Relaxed structures: amorphous Sn61Ge25In14 oxide

A learned potential made each cell by melting and quenching, and DFT then relaxed it at 0 K.

A cell of the glass, with its volume free (Ge9In4O66Sn21), relaxed in r2SCAN+rVV10:
100
Lattice="10.7741 0 0 0 10.7741 0 0 0 10.7741" pbc="T T T"
O 8.477 7.289 0.249
O 2.856 1.611 0.284
O 5.223 3.366 0.502
Sn 10.055 8.644 0.466
Sn 2.407 10.425 0.525
O 8.499 2.254 0.819
O 0.353 2.292 0.941
Ge 6.96 10.353 0.891
O 0.1 5.109 0.958
Sn 4.734 7.656 0.973
O 2.941 4.177 1.182
O 6.436 8.687 1.164
O 0.522 10.086 1.171
O 8.663 10.098 1.3
O 2.84 7.141 1.379
O 5.986 0.779 1.645
O 5.89 6.073 1.931
In 9.83 0.937 2.014
Sn 2.114 2.5 2.025
Sn 7.733 7.023 2.134
O 3.265 10.72 2.247
Sn 4.818 4.307 2.299
O 9.864 7.819 2.365
O 8.665 5.312 2.664
Sn 10.69 5.206 2.937
O 4.402 8.232 3.03
O 3.907 2.58 3.094
O 6.409 3.243 3.072
Ge 2.798 7.27 3.197
O 1.2 3.733 3.313
O 1.285 1.145 3.381
O 1.091 6.693 3.375
Sn 5.558 1.445 3.519
O 9.388 2.316 3.507
O 1.724 8.997 3.52
O 3.76 5.615 3.591
O 7.428 8.169 3.649
Ge 10.743 8.553 3.754
Ge 2.567 10.609 3.877
O 9.919 10.12 4.006
O 7.075 0.238 4.123
In 7.893 4.112 4.279
Sn 5.824 9.093 4.331
O 4.507 10.646 4.369
Sn 0.213 2.502 4.706
O 10.117 4.518 4.791
O 2.909 7.302 5.125
O 5.715 4.745 5.198
Ge 4.396 5.96 5.273
O 10.664 7.731 5.348
O 8.174 6.095 5.426
O 5.431 7.421 5.524
Sn 8.581 10.703 5.462
O 2.224 0.005 5.564
O 7.457 2.99 5.956
O 7.122 9.243 5.983
O 9.73 1.53 6.075
O 4.632 2.146 6.113
O 1.607 2.793 6.066
Ge 1.48 7.374 6.165
Sn 9.813 5.669 6.495
Sn 7.18 7.338 6.638
O 3.739 5.326 6.77
Sn 2.967 1.334 6.896
Sn 5.706 3.609 6.92
O 0.956 5.91 6.945
O 9.445 9.606 7.016
O 7.662 0.718 7.227
O 9.621 3.881 7.281
O 1.658 8.668 7.287
Ge 8.513 2.401 7.392
O 1.134 0.856 7.832
O 6.354 5.825 7.774
O 8.878 6.737 7.936
O 4.049 0.006 8.022
In 0.638 2.92 7.965
O 4.013 7.89 8.041
Sn 0.345 9.901 8.074
O 7.037 2.912 8.365
O 2.672 2.734 8.474
Sn 7.935 10.01 8.509
Sn 4.361 6.035 8.554
O 6.98 8.285 8.555
O 4.872 4.08 8.795
Ge 3.503 9.342 8.788
O 9.58 2.089 8.96
O 0.352 4.447 9.433
Sn 7.529 6.341 9.472
O 1.862 9.698 9.514
O 9.7 9.68 9.534
O 2.753 5.492 9.756
O 6.943 0.197 9.995
Sn 3.516 3.379 10.127
O 5.502 6.585 10.173
O 0.531 7.414 10.214
O 8.093 4.594 10.285
In 6.886 2.614 10.398
Ge 1.102 5.789 10.374
Sn 9.795 3.442 10.629
O 4.05 9.302 10.58

A cell of the glass, with its volume free (Ge8In6O67Sn21), relaxed in r2SCAN+rVV10:
102
Lattice="10.7952 0 0 0 10.7952 0 0 0 10.7952" pbc="T T T"
Sn 0.309 6.271 0.345
O 10.749 8.268 0.323
O 8.986 6.377 0.472
Sn 8.652 8.352 0.519
O 5.078 3.63 0.618
O 10.307 4.337 0.699
O 9.278 10.348 0.68
O 2.183 4.888 0.779
O 6.937 0.786 0.865
Sn 5.467 10.202 0.956
O 10.182 1.804 1.149
Ge 0.658 3.104 1.192
O 6.726 8.618 1.213
O 4.263 6.11 1.279
Sn 8.382 4.751 1.416
Sn 0.555 9.894 1.519
O 7.576 2.963 1.982
O 2.053 8.735 1.993
Sn 8.555 1.02 2.167
O 6.685 5.471 2.282
O 0.791 6.284 2.32
In 5.577 7.26 2.49
Sn 2.71 5.606 2.617
O 9.173 8.091 2.585
O 2.076 0.385 2.699
O 1.342 3.181 2.781
Sn 5.827 3.717 2.815
O 4.766 9.756 2.802
O 5.141 1.772 2.995
O 3.856 3.957 3.119
O 10.194 10.567 3.161
Sn 3.027 2.034 3.302
O 9.324 5.013 3.26
O 7.348 10.521 3.309
O 3.625 7.164 3.514
Sn 2.846 9.442 3.662
Sn 10.417 6.702 3.914
O 8.856 1.85 3.975
Sn 8.217 8.881 4.178
Sn 5.684 0.295 4.33
O 6.423 7.914 4.292
O 2.092 5.367 4.565
O 1.245 7.911 4.557
O 3.713 0.46 4.728
O 6.641 3.98 4.696
In 8.783 3.796 4.894
Sn 10.231 0.726 4.997
O 2.193 2.391 5.07
O 9.127 7.465 5.168
Ge 2.72 7.042 5.305
O 3.525 8.737 5.447
Sn 1.107 3.926 5.569
O 10.431 5.305 5.66
O 8.843 10.184 5.727
O 10.436 2.577 5.768
O 6.135 1.571 5.936
O 4.385 6.307 5.89
O 6.106 9.933 5.954
O 1.001 10.67 5.956
Sn 5.434 8.02 6.125
In 3.257 1.522 6.601
O 4.173 3.497 6.6
Sn 6.136 3.581 6.668
O 8.138 3.382 6.916
O 2.065 6.669 6.932
O 7.302 7.69 7.089
O 10.436 8.376 7.295
Ge 6.042 0.521 7.433
O 1.606 4.116 7.475
Ge 0.741 9.772 7.473
In 3.581 5.298 7.628
In 0.087 6.359 7.561
Sn 8.593 9.274 7.62
O 4.353 0.229 7.77
O 6.155 5.29 7.806
O 4.754 8.275 7.966
O 10.12 10.674 8.247
O 2.08 1.525 8.327
O 6.06 2.222 8.397
O 8.922 5.621 8.368
O 2.098 9.36 8.387
O 7.201 10.462 8.387
Ge 7.359 6.529 8.491
Sn 8.798 3.611 8.793
O 10.636 2.802 9.032
Ge 1.693 3.126 9.019
O 3.374 3.857 9.305
O 8.477 8.14 9.296
O 0.795 5.695 9.367
In 3.047 10.783 9.537
O 8.373 1.794 9.64
O 3.75 6.262 9.554
Ge 4.82 7.673 9.558
O 6.359 6.881 9.938
Sn 10.154 0.934 9.986
O 7.542 4.092 10.328
Sn 6.324 2.308 10.4
O 1.065 0.015 10.607
O 4.284 9.008 10.585
O 4.606 0.878 10.68
O 1.714 2.519 10.743
Ge 3.836 4.862 10.77

A cell of the glass, with its volume free (Ge9In4O66Sn21), relaxed in r2SCAN+rVV10:
100
Lattice="10.781 0 0 0 10.781 0 0 0 10.781" pbc="T T T"
Ge 3.67 6.769 0.079
O 3.451 8.469 0.158
Ge 7.362 10.24 0.172
O 3.118 0.524 0.324
Ge 8.706 4.5 0.269
O 5.603 10.38 0.447
O 0.879 9.787 0.745
Ge 9.427 1.793 0.96
O 7.985 5.79 1.212
O 7.806 1 1.32
O 9.599 3.459 1.492
O 3.058 5.885 1.509
O 5.451 4.309 1.601
Sn 2.743 9.666 1.556
O 1.689 2.668 1.705
O 10.393 7.429 1.666
O 7.692 9.24 1.713
Sn 9.871 9.378 1.734
Sn 3.343 3.846 1.982
In 6.374 2.176 2.236
O 5.132 7.177 2.246
O 10.088 0.698 2.327
O 4.34 2.175 2.563
Sn 6.711 5.541 2.676
O 4.441 9.905 2.813
O 2.195 7.994 2.854
Sn 6.114 8.826 2.882
O 2.203 0.028 3.125
O 7.594 3.694 3.092
Ge 0.512 7.46 3.157
Sn 0.85 1.442 3.391
Sn 3.635 6.633 3.535
O 7.421 7.323 3.457
O 2.809 4.767 3.712
O 10.419 8.991 3.689
Sn 3.993 0.834 4.025
O 10.767 3.144 3.978
O 6.113 0.912 4.104
O 0.455 6.199 4.333
O 2.438 2.21 4.412
O 5.414 5.6 4.403
Sn 8.845 3.659 4.731
O 5.714 8.586 4.883
O 8.461 5.619 4.954
Sn 1.584 3.966 5.158
O 3.242 7.294 5.338
O 0.286 0.474 5.359
Sn 6.954 7.042 5.427
O 6.842 3.518 5.497
O 8.837 1.868 5.667
In 9.981 9.556 5.681
O 3.674 10.563 5.723
Sn 6.711 1.557 5.998
O 10.513 4.411 6.031
Sn 10.007 6.416 6.046
O 8.613 8.042 6.021
O 4.667 2.24 6.126
Sn 5.182 4.302 6.282
Sn 4.187 8.705 6.292
O 3.121 4.759 6.372
O 0.435 8.016 6.428
O 7.098 10.506 6.706
O 1.62 2.689 6.807
Sn 10.665 1.688 6.956
O 6.262 5.934 6.954
In 3.142 1.081 7.275
O 5.767 8.34 7.504
O 0.899 5.703 7.783
O 9.077 5.953 7.818
O 2.935 8.853 7.807
O 6.872 2.405 7.856
O 9.617 3.101 8.055
O 1.222 0.486 8.17
O 9.453 0.566 8.169
Sn 1.469 7.657 8.173
Ge 6.464 9.863 8.242
O 4.653 4.258 8.333
Sn 2.655 4.556 8.37
Ge 10.252 4.737 8.529
O 4.877 10.723 8.551
Ge 8.234 1.857 8.748
In 6.96 6.697 8.871
O 3.43 1.921 9.125
O 0.041 8.487 9.169
O 1.156 3.65 9.264
O 7.27 0.394 9.393
O 2.675 6.371 9.385
O 7.177 8.741 9.54
Sn 0.087 10.385 9.599
O 7.309 4.73 9.723
Ge 4.666 0.775 10.153
Sn 5.431 4.107 10.217
O 10.035 5.219 10.188
O 8.504 2.62 10.321
O 5.231 6.202 10.259
Sn 1.946 2.235 10.51
O 0.064 1.429 10.568
O 5.637 2.183 10.741
O 3.389 3.834 10.727
O 9.207 10.123 10.772

A cell of the glass, with its volume free (Ge8In6O67Sn21), relaxed in r2SCAN+rVV10:
102
Lattice="10.8403 0 0 0 10.8403 0 0 0 10.8403" pbc="T T T"
Sn 4.622 9.697 0.071
Sn 7.365 4.091 0.25
O 5.329 7.832 0.323
O 0.397 10.715 0.459
In 1.441 4.881 0.601
O 2.696 9.411 0.58
O 3.577 4.365 0.761
Ge 6.741 7.012 0.883
O 8.024 8.492 0.986
O 6.075 2.727 1.131
O 6.037 5.323 1.137
O 2.227 1.444 1.424
O 8.42 0.627 1.488
O 4.59 0.099 1.614
O 8.904 3.8 1.56
O 0.323 8.447 1.562
Sn 6.426 0.766 1.722
Sn 9.856 1.961 1.719
O 10.812 5.787 1.8
Sn 1.571 10.292 2.115
Sn 4.951 4.11 2.307
O 0.661 3.333 2.393
O 7.287 6.913 2.625
Ge 0.75 7.235 2.739
O 0.132 0.787 2.925
O 2.09 6.013 3.035
Sn 8.144 8.735 2.998
Ge 2.088 2.262 3.057
O 6.643 9.959 3.109
O 3.486 3.306 3.255
Sn 10.108 4.611 3.397
O 1.833 8.688 3.428
O 4.792 5.955 3.531
O 6.013 1.554 3.642
O 2.536 0.53 3.74
O 6.504 4.174 3.665
O 9.172 2.569 3.801
O 9.702 9.444 3.943
O 10.358 6.799 3.963
Ge 3.236 5.965 4.338
O 4.255 9.2 4.332
Sn 6.753 6.105 4.426
In 9.809 0.616 4.67
Sn 5.534 10.639 4.713
Sn 7.295 2.682 4.774
O 8.533 5.079 4.761
O 1.722 2.527 4.869
O 7.836 7.83 4.886
Ge 2.667 8.814 5.043
O 7.771 0.668 5.323
O 0.192 4.476 5.309
O 3.3 4.649 5.542
Sn 9.796 8.009 5.516
Ge 2.395 0.973 5.579
O 3.116 7.187 5.569
O 4.306 1.073 5.751
O 0.897 8.492 5.774
O 0.561 0.505 5.929
O 5.904 6.522 6.239
O 6.013 3.702 6.352
O 2.696 10.078 6.388
O 8.449 2.885 6.485
O 6.057 9.78 6.528
Sn 9.487 4.69 6.56
Sn 1.741 3.69 6.662
O 9.557 9.546 6.819
Sn 4.691 5.11 6.935
O 9.756 6.678 7.061
O 2.381 1.838 7.216
Sn 0.731 9.839 7.287
In 7.789 10.726 7.301
O 1.473 5.489 7.521
In 4.306 0.624 7.848
O 10.667 3.364 7.762
In 5.549 8.176 7.766
O 6.314 1.336 8.002
Sn 7.069 3.16 8.017
O 3.62 3.908 8.042
O 8.022 5.085 7.951
O 4.064 6.651 8.19
O 1.546 8.235 8.381
Ge 2.264 6.637 8.539
O 7.416 8.217 8.787
O 4.465 9.615 8.891
O 1.318 10.724 8.919
O 8.885 0.219 9
Sn 8.914 6.697 8.975
Ge 10.156 3.527 9.451
O 5.88 3.926 9.516
O 8.386 3.082 9.622
O 9.838 8.317 9.736
O 3.665 1.372 9.79
O 10.284 5.224 9.827
Sn 3.929 3.363 9.926
O 1.812 3.334 9.963
Sn 8.286 9.664 10.199
Sn 1.56 1.271 10.315
O 1.979 6.56 10.284
In 0.972 8.732 10.378
O 10.56 2.272 10.64
O 7.829 6.084 10.597
O 6.516 10.543 10.716

A cell of the glass, with its volume free (Ge9In4O66Sn21), relaxed in r2SCAN+rVV10:
100
Lattice="10.7187 0 0 0 10.7187 0 0 0 10.7187" pbc="T T T"
Sn 1.274 1.1 0.127
Sn 4.943 0.616 0.183
O 3.215 1.636 0.201
O 7.383 4.905 0.361
Ge 0.102 6.768 0.443
O 3.148 6.965 0.431
O 0.917 8.451 0.474
Sn 5.546 4.086 0.745
Ge 8.874 4.147 0.696
O 4.334 9.466 0.691
O 6.953 0.375 0.992
O 6.618 7.981 1.12
Ge 8.305 8.26 1.126
O 9.236 6.789 1.212
O 9.899 0.74 1.448
Sn 2.63 8.969 1.521
O 3.681 3.805 1.628
O 1.003 5.888 1.731
O 1.053 2.463 1.837
O 1.925 0.109 1.853
O 5.328 5.738 2.046
O 4.778 1.105 2.158
Sn 2.986 2.031 2.301
O 9.429 3.823 2.324
In 3.118 5.677 2.323
O 6.403 3.354 2.486
O 8.885 9.22 2.469
Sn 5.76 7.599 2.802
Sn 6.526 0.666 2.941
O 3.757 7.719 3.009
Sn 10.21 1.626 3.109
O 1.393 8.434 3.134
Sn 0.045 4.918 3.406
O 8.199 1.492 3.739
Ge 6.098 4.637 3.672
O 6.29 9.431 3.658
O 6.985 6.28 3.881
O 9.932 6.699 3.912
Sn 10.187 8.697 3.885
O 1.947 5.021 3.957
O 4.455 4.955 4.238
O 3.518 10.195 4.15
O 2.998 2.316 4.308
O 0.299 2.914 4.33
O 10.522 10.702 4.428
O 5.642 1.393 4.623
Sn 2.708 8.518 4.74
O 9.542 4.623 5.15
O 6.894 4.049 5.163
O 8.488 8.338 5.253
Sn 8.465 6.265 5.412
Sn 7.275 2.127 5.518
Sn 3.123 4.146 5.465
Sn 3.845 0.889 5.555
O 5.162 7.765 5.6
O 0.702 8.553 5.608
Sn 6.678 9.154 5.66
O 2.733 6.915 5.895
O 7.599 0.158 6.166
Sn 10.603 3.295 6.295
Sn 0.484 10.505 6.392
O 1.425 4.636 6.55
O 2.517 10.252 6.564
O 5.093 10.287 6.632
O 8.845 2.401 6.691
O 3.706 2.588 6.742
O 0.793 1.635 6.859
Ge 5.316 6.576 6.93
O 4.424 5.07 6.954
O 7.108 6.585 6.955
Sn 1.085 6.749 7.009
O 9.81 6.653 7.004
O 6.288 1.948 7.37
Ge 6.562 0.171 7.818
O 6.994 9.06 7.772
O 10.348 9.435 7.86
O 10.045 4.021 8.159
In 3.647 9.448 8.248
In 5.021 3.421 8.276
In 8.715 8.028 8.25
O 6.913 4.337 8.393
O 4.465 7.322 8.428
O 1.915 8.037 8.365
Sn 8.157 2.905 8.539
O 7.922 0.842 8.888
O 1.796 5.554 8.996
O 5.219 10.652 9.057
Ge 0.638 4.193 9.33
Ge 0.697 9.104 9.385
O 10.391 7.418 9.481
O 1.282 2.666 9.58
Ge 3.433 6.28 9.58
O 2.168 10.192 9.586
O 4.438 4.858 9.823
O 10.562 0.041 9.911
O 5.677 2.478 10.226
O 8.496 9.099 10.301
O 8.913 2.631 10.439
O 10.303 4.965 10.571
Sn 8.701 0.395 10.669

A cell of the glass, with its volume free (Ge9In4O66Sn21), relaxed in r2SCAN+rVV10:
100
Lattice="10.7919 0 0 0 10.7919 0 0 0 10.7919" pbc="T T T"
O 10.254 3.303 0.247
O 0.254 5.767 0.158
O 2.464 7.192 0.405
Sn 6.631 1.478 0.456
O 2.211 3.869 0.635
O 8.315 5.61 0.567
O 5.097 0.039 0.671
Sn 9.475 9.856 0.787
Sn 1.928 10.136 0.883
O 7.721 3.066 1.201
O 5.893 7.964 1.171
O 4.886 4.635 1.269
O 7.603 10.53 1.352
O 2.814 1.224 1.603
In 2.981 5.76 1.814
O 9.431 8.209 1.862
O 0.269 10.472 1.921
Ge 2.093 2.77 1.999
Sn 9.492 2.956 2.205
Sn 8.826 6.446 2.3
O 5.733 1.943 2.362
O 3.096 9.504 2.392
Sn 4.41 0.358 2.582
Sn 6.317 3.947 2.612
O 0.591 2.389 2.773
O 10.092 4.88 2.813
O 6.948 5.951 2.928
O 9.111 1.144 2.991
O 3.086 3.845 2.974
O 1.484 6.682 3.073
O 4.033 7.014 3.221
Sn 5.877 7.785 3.191
O 5.631 9.926 3.541
O 8.006 3.486 3.668
In 7.533 0.014 3.778
O 7.62 8.554 3.873
In 0.073 0.481 3.982
Sn 2.587 8.139 4.126
O 9.617 6.951 4.225
O 3.676 1.303 4.313
O 5.448 3.951 4.493
Sn 0.391 5.676 4.463
O 1.503 9.756 4.595
Sn 3.502 3.393 4.866
O 9.369 10.076 4.895
O 1.498 4.052 4.999
Ge 8.966 8.402 4.978
O 5.79 7.095 5.228
Ge 8.11 2.949 5.354
O 7.208 1.425 5.475
O 9.76 2.493 5.485
O 1.137 1.311 5.599
O 1.574 6.983 5.639
O 3.85 9.125 5.571
Sn 2.773 0.131 5.742
O 3.732 5.168 5.886
O 7.697 4.476 6.147
Sn 5.789 5.262 6.194
O 10.334 5.124 6.265
Sn 0.555 3.098 6.515
O 3.072 2.544 6.627
O 6.812 9.637 6.645
O 9.057 7.857 6.658
Sn 5.443 8.295 6.839
Sn 2.383 5.958 7.159
O 5.136 1.107 7.352
Sn 8.802 5.839 7.401
Sn 7.011 0.643 7.483
O 6.852 6.498 7.508
O 5.423 3.92 7.621
O 4.016 7.134 7.586
O 2.969 0.1 7.682
Ge 4.374 2.567 7.838
O 9.008 10.738 7.76
O 0.595 9.57 7.917
O 1.493 4.319 7.956
O 8.078 2.26 8.099
O 0.146 2.088 8.268
Sn 9.558 8.92 8.354
Ge 9.403 1.373 8.818
O 9.205 4.513 8.808
O 1.891 7.108 8.756
Ge 1.846 10.331 8.829
O 10.055 7.061 8.87
O 5.436 8.526 9.13
O 3.531 2.85 9.406
O 6.809 0.302 9.56
Sn 3.783 7.502 9.647
In 1.385 2.967 9.73
O 4.117 5.515 9.652
O 8.392 8.924 10.036
O 2.921 9.423 9.977
O 1.493 0.718 10.124
O 5.959 2.952 10.078
Ge 0.749 7.199 10.117
Ge 4.661 4.048 10.358
O 9.511 0.806 10.453
Ge 9.583 4.862 10.454
O 0.395 8.902 10.594
Sn 6.427 9.378 10.675
